Relaxed surfaces of GaAlTeO6 (P42nm)

Miller indices refer to the conventional cell with roughly a = 4.5 Å, c = 8.8 Å. A slab's termination, or an adsorbate's site, needn't be the most stable one. Unless it was free, the lattice is the bulk crystal's, which may come from another functional.

A (110) slab (12 Al, 12 Ga, 72 O and 12 Te atoms), relaxed in r2SCAN+rVV10 with the first 36 atoms held:
108
Lattice="6.3517 0 0 0 8.8419 0 0 0 32.67" pbc="T T F"
O 0 1.503 13.497
O 0 4.397 13.537
O 0 7.32 13.482
Te 3.176 1.463 14.747
Al 0 2.921 14.747
O 1.91 2.899 14.747
O 4.441 2.899 14.747
Ga 3.176 4.42 14.747
Te 0 5.884 14.747
O 1.925 5.924 14.747
O 4.426 5.924 14.747
Al 3.176 7.342 14.747
Ga 0 8.841 14.747
O 1.966 8.818 14.747
O 4.386 8.818 14.747
O 0 1.503 15.998
O 0 4.397 15.957
O 0 7.32 16.012
O 3.176 1.503 16.673
O 3.176 4.397 16.713
O 3.176 7.32 16.658
Te 0 1.463 17.923
O 1.265 2.899 17.923
Al 3.176 2.921 17.923
O 5.086 2.899 17.923
Ga 0 4.42 17.923
O 1.25 5.924 17.923
Te 3.176 5.884 17.923
O 5.101 5.924 17.923
Al 0 7.342 17.923
O 1.21 8.818 17.923
Ga 3.176 8.841 17.923
O 5.142 8.818 17.923
O 3.176 4.397 19.133
O 3.176 1.503 19.173
O 3.176 7.32 19.188
O 0 7.289 7.031
O 0 1.532 7.099
O 0 4.417 7.111
Ga 0 0.029 8.054
Al 0 2.905 8.178
O 1.966 2.917 8.241
O 4.385 2.917 8.241
Te 0 5.884 8.252
O 1.994 5.935 8.256
O 4.358 5.935 8.256
O 2.001 8.802 8.28
O 4.35 8.802 8.28
Te 3.176 1.458 8.508
Ga 3.176 4.455 8.503
Al 3.176 7.322 8.55
O 0 1.513 9.636
O 0 4.402 9.562
O 0 7.302 9.596
O 3.176 7.332 10.349
O 3.176 1.506 10.359
O 3.176 4.391 10.385
Te 0 1.468 11.534
Ga 0 4.415 11.509
Al 0 7.347 11.498
O 1.281 2.916 11.585
Al 3.176 2.934 11.631
O 5.071 2.916 11.585
O 1.261 5.922 11.568
Te 3.176 5.881 11.615
O 5.091 5.922 11.568
O 1.226 8.809 11.569
O 5.126 8.809 11.569
Ga 3.176 8.832 11.656
O 3.176 1.505 12.825
O 3.176 4.397 12.806
O 3.176 7.32 12.863
O 0 1.505 19.845
O 0 7.32 19.808
O 0 4.397 19.864
Al 0 2.934 21.039
Ga 0 8.832 21.014
Te 3.176 1.468 21.136
O 1.895 2.916 21.085
O 4.457 2.916 21.085
Te 0 5.881 21.055
O 1.915 5.922 21.102
O 4.437 5.922 21.102
O 1.95 8.809 21.101
O 4.401 8.809 21.101
Ga 3.176 4.415 21.161
Al 3.176 7.347 21.172
O 0 1.506 22.312
O 0 4.391 22.285
O 0 7.332 22.321
O 3.176 1.513 23.034
O 3.176 4.402 23.108
O 3.176 7.302 23.074
Al 0 7.322 24.12
Te 0 1.458 24.162
Ga 0 4.455 24.167
O 1.21 2.917 24.429
O 5.142 2.917 24.429
O 1.182 5.935 24.414
Te 3.176 5.884 24.418
O 5.17 5.935 24.414
O 1.174 8.802 24.39
O 5.177 8.802 24.39
Al 3.176 2.905 24.492
Ga 3.176 0.029 24.616
O 3.176 1.532 25.571
O 3.176 4.417 25.559
O 3.176 7.289 25.639
